Relaxed structures: P-3m1 PdTe2(0001) on Fm-3m Li2Te(111)

9 cells of PdTe2(0001) on 7 of Li2Te(111), with [1-210] along [2-31]; the film is strained by −0.3% and −0.3% in the plane and +0.5% along its normal. The learned potential PET-MAD placed the film on the substrate, for up to three pairs of terminations. DFT then relaxed up to 6 Å on each side of the interface, with the rest of the substrate held and the rest of the film rigid, and the same atoms of each slab alone.

The interface (70 Li, 27 Pd and 89 Te atoms), relaxed in r2SCAN+rVV10:
186
Lattice="-2.2925 11.9119 0 -9.1698 -7.9413 0 0 0 46.08" pbc="T T F"
Li -9.163 -2.644 6.917
Li -4.578 -2.644 6.917
Li -6.871 1.326 6.917
Li -2.286 1.327 6.917
Li -9.163 5.297 6.917
Li -4.578 5.297 6.917
Li -2.286 9.268 6.917
Te -9.165 -5.293 7.585
Te -6.872 -1.322 7.585
Te -2.288 -1.322 7.585
Te -9.165 2.649 7.585
Te -4.58 2.649 7.585
Te -6.872 6.619 7.585
Te -2.288 6.619 7.585
Li -6.87 -3.966 8.55
Li -9.162 0.005 8.55
Li -4.577 0.005 8.55
Li -11.455 3.975 8.55
Li -6.87 3.975 8.55
Li -2.285 3.975 8.55
Li -4.577 7.946 8.55
Li -9.171 -5.295 10.396
Li -6.878 -1.324 10.396
Li -2.293 -1.324 10.396
Li -9.171 2.646 10.396
Li -4.586 2.646 10.396
Li -6.878 6.617 10.396
Li -2.293 6.617 10.396
Te -6.877 -3.971 11.334
Te -9.17 0 11.334
Te -4.585 0 11.334
Te 0 0 11.334
Te -6.877 3.971 11.334
Te -2.292 3.971 11.334
Te -4.585 7.941 11.334
Li -9.17 -2.647 12.27
Li -4.585 -2.647 12.27
Li -6.877 1.323 12.27
Li -2.292 1.323 12.27
Li -9.17 5.294 12.27
Li -4.585 5.294 12.27
Li -2.292 9.265 12.27
Li -6.877 -3.971 14.141
Li -9.17 0 14.141
Li -4.585 0 14.141
Li 0 0 14.141
Li -6.877 3.971 14.141
Li -2.292 3.971 14.141
Li -4.585 7.941 14.141
Te -9.17 -2.647 15.077
Te -4.585 -2.647 15.077
Te -6.877 1.323 15.077
Te -2.292 1.323 15.077
Te -9.17 5.294 15.077
Te -4.585 5.294 15.077
Te -2.292 9.265 15.077
Li -9.17 -5.294 16.013
Li -6.877 -1.324 16.013
Li -2.292 -1.324 16.013
Li -9.17 2.647 16.013
Li -4.585 2.647 16.013
Li -6.877 6.618 16.013
Li -2.292 6.618 16.013
Li -9.17 -2.647 17.885
Li -4.585 -2.647 17.885
Li -6.877 1.323 17.885
Li -2.292 1.323 17.885
Li -9.17 5.294 17.885
Li -4.585 5.294 17.885
Li -2.292 9.265 17.885
Te -9.17 -5.296 18.808
Te -6.88 -1.321 18.805
Te -2.288 -1.323 18.805
Te -9.169 2.648 18.809
Te -4.587 2.65 18.807
Te -6.881 6.613 18.805
Te -2.29 6.617 18.805
Li -6.877 -3.966 19.739
Li -9.171 0.004 19.744
Li -4.582 -0.002 19.74
Li -2.293 3.97 19.714
Li -4.59 7.939 19.738
Li -11.459 3.97 19.752
Li -6.88 3.968 19.754
Li -9.15 -5.302 21.609
Li -6.886 -1.3 21.603
Li -2.275 -1.328 21.603
Li -4.603 2.633 21.608
Li -9.168 2.652 21.613
Li -6.892 6.598 21.605
Li -2.3 6.631 21.604
Te -6.878 -3.956 22.541
Te -4.578 -0.005 22.532
Te -2.292 3.966 22.53
Te -4.599 7.93 22.528
Te -9.183 0.022 22.559
Te -11.44 3.969 22.569
Te -6.888 3.953 22.575
Li -4.582 -2.644 23.279
Li -9.152 -2.621 23.409
Li -2.289 1.293 23.392
Li -4.614 5.303 23.402
Li -2.313 9.26 23.425
Li -6.869 1.313 23.45
Li -9.165 5.303 23.463
Te -9.165 2.761 26.036
Te -7.657 -5.193 26.081
Te -4.568 -2.526 26.119
Te -8.371 -1.29 26.067
Te -1.603 0.149 26.078
Te -5.335 1.464 26.08
Te -2.277 4.098 26.119
Te -6.035 5.47 26.069
Te -3.016 8.065 26.082
Pd -7.643 0.995 27.421
Pd -8.375 4.963 27.416
Pd -2.286 10.292 27.43
Pd -6.853 -3.002 27.474
Pd -3.844 -0.309 27.484
Pd -0.763 2.316 27.479
Pd -4.579 3.665 27.475
Pd -1.496 6.305 27.474
Pd -5.308 7.645 27.475
Te -9.155 -3.419 28.82
Te -6.147 -0.779 28.83
Te -9.941 0.586 28.797
Te -3.058 1.884 28.829
Te -6.878 3.177 28.792
Te -10.655 4.536 28.79
Te -3.796 5.856 28.823
Te -7.597 7.143 28.821
Te -4.57 9.858 28.836
Te -7.626 -5.162 31.27
Te -4.57 -2.515 31.27
Te -8.39 -1.191 31.27
Te -1.513 0.132 31.27
Te -5.334 1.456 31.27
Te -9.155 2.78 31.27
Te -2.277 4.103 31.27
Te -6.098 5.427 31.27
Te -3.041 8.074 31.27
Pd -6.862 -2.956 32.645
Pd -3.806 -0.309 32.645
Pd -7.626 1.015 32.645
Pd -0.749 2.338 32.645
Pd -4.57 3.662 32.645
Pd -8.39 4.986 32.645
Pd -1.513 6.309 32.645
Pd -5.334 7.633 32.645
Pd -2.277 10.28 32.645
Te -9.155 -3.397 34.019
Te -6.098 -0.75 34.019
Te -9.919 0.574 34.019
Te -3.041 1.897 34.019
Te -6.862 3.221 34.019
Te -10.683 4.544 34.019
Te -3.806 5.868 34.019
Te -7.626 7.191 34.019
Te -4.57 9.838 34.019
Te -7.629 -5.163 36.487
Te -4.572 -2.515 36.487
Te -8.393 -1.192 36.487
Te -1.516 0.132 36.487
Te -5.336 1.455 36.487
Te -9.157 2.779 36.487
Te -2.28 4.102 36.487
Te -6.101 5.426 36.487
Te -3.044 8.073 36.487
Pd -6.865 -2.955 37.837
Pd -3.808 -0.308 37.837
Pd -7.629 1.015 37.837
Pd -0.751 2.339 37.837
Pd -4.572 3.662 37.837
Pd -8.393 4.986 37.837
Pd -1.516 6.309 37.837
Pd -5.336 7.633 37.837
Pd -2.28 10.28 37.837
Te -9.156 -3.396 39.212
Te -6.1 -0.749 39.212
Te -9.921 0.574 39.212
Te -3.043 1.898 39.212
Te -6.864 3.221 39.212
Te -10.685 4.545 39.212
Te -3.807 5.868 39.212
Te -7.628 7.192 39.212
Te -4.572 9.839 39.212

The strained slab of P-3m1 PdTe2(0001) alone (27 Pd and 54 Te atoms), relaxed in r2SCAN+rVV10:
81
Lattice="-2.2925 11.9119 0 -9.1698 -7.9413 0 0 0 26.88" pbc="T T F"
Te -7.626 -5.168 6.874
Te -4.569 -2.521 6.875
Te -8.389 -1.198 6.873
Te -1.512 0.126 6.874
Te -5.334 1.45 6.875
Te -9.154 2.774 6.875
Te -2.276 4.096 6.875
Te -6.097 5.42 6.874
Te -3.041 8.067 6.875
Pd -6.863 -2.963 8.248
Pd -3.806 -0.315 8.249
Pd -7.627 1.008 8.248
Pd -0.749 2.332 8.249
Pd -4.57 3.656 8.249
Pd -8.391 4.98 8.249
Pd -1.513 6.302 8.249
Pd -5.334 7.626 8.249
Pd -2.277 10.273 8.249
Te -9.155 -3.403 9.598
Te -6.099 -0.756 9.597
Te -9.92 0.568 9.597
Te -3.042 1.891 9.598
Te -6.863 3.214 9.597
Te -10.683 4.538 9.598
Te -3.806 5.862 9.598
Te -7.627 7.185 9.597
Te -4.57 9.833 9.598
Te -7.624 -5.169 12.064
Te -4.567 -2.522 12.064
Te -8.388 -1.199 12.064
Te -1.511 0.125 12.064
Te -5.332 1.448 12.064
Te -9.152 2.772 12.064
Te -2.275 4.096 12.064
Te -6.096 5.419 12.064
Te -3.039 8.066 12.064
Pd -6.86 -2.963 13.439
Pd -3.803 -0.316 13.439
Pd -7.624 1.007 13.439
Pd -0.747 2.331 13.439
Pd -4.567 3.654 13.439
Pd -8.388 4.978 13.439
Pd -1.511 6.301 13.439
Pd -5.332 7.625 13.439
Pd -2.275 10.272 13.439
Te -9.152 -3.405 14.814
Te -6.096 -0.757 14.814
Te -9.917 0.566 14.814
Te -3.039 1.89 14.814
Te -6.86 3.213 14.814
Te -10.681 4.537 14.814
Te -3.803 5.86 14.814
Te -7.624 7.184 14.814
Te -4.567 9.831 14.814
Te -7.627 -5.17 17.281
Te -4.57 -2.523 17.281
Te -8.391 -1.199 17.281
Te -1.514 0.124 17.281
Te -5.334 1.448 17.281
Te -9.155 2.771 17.281
Te -2.278 4.095 17.281
Te -6.098 5.418 17.281
Te -3.042 8.066 17.281
Pd -6.862 -2.963 18.631
Pd -3.806 -0.316 18.631
Pd -7.627 1.008 18.631
Pd -0.749 2.331 18.631
Pd -4.57 3.655 18.631
Pd -8.391 4.978 18.631
Pd -1.513 6.302 18.631
Pd -5.334 7.625 18.631
Pd -2.277 10.272 18.631
Te -9.154 -3.404 20.007
Te -6.098 -0.757 20.007
Te -9.918 0.567 20.007
Te -3.041 1.89 20.007
Te -6.862 3.214 20.007
Te -10.682 4.537 20.007
Te -3.805 5.861 20.007
Te -7.626 7.184 20.007
Te -4.569 9.832 20.007
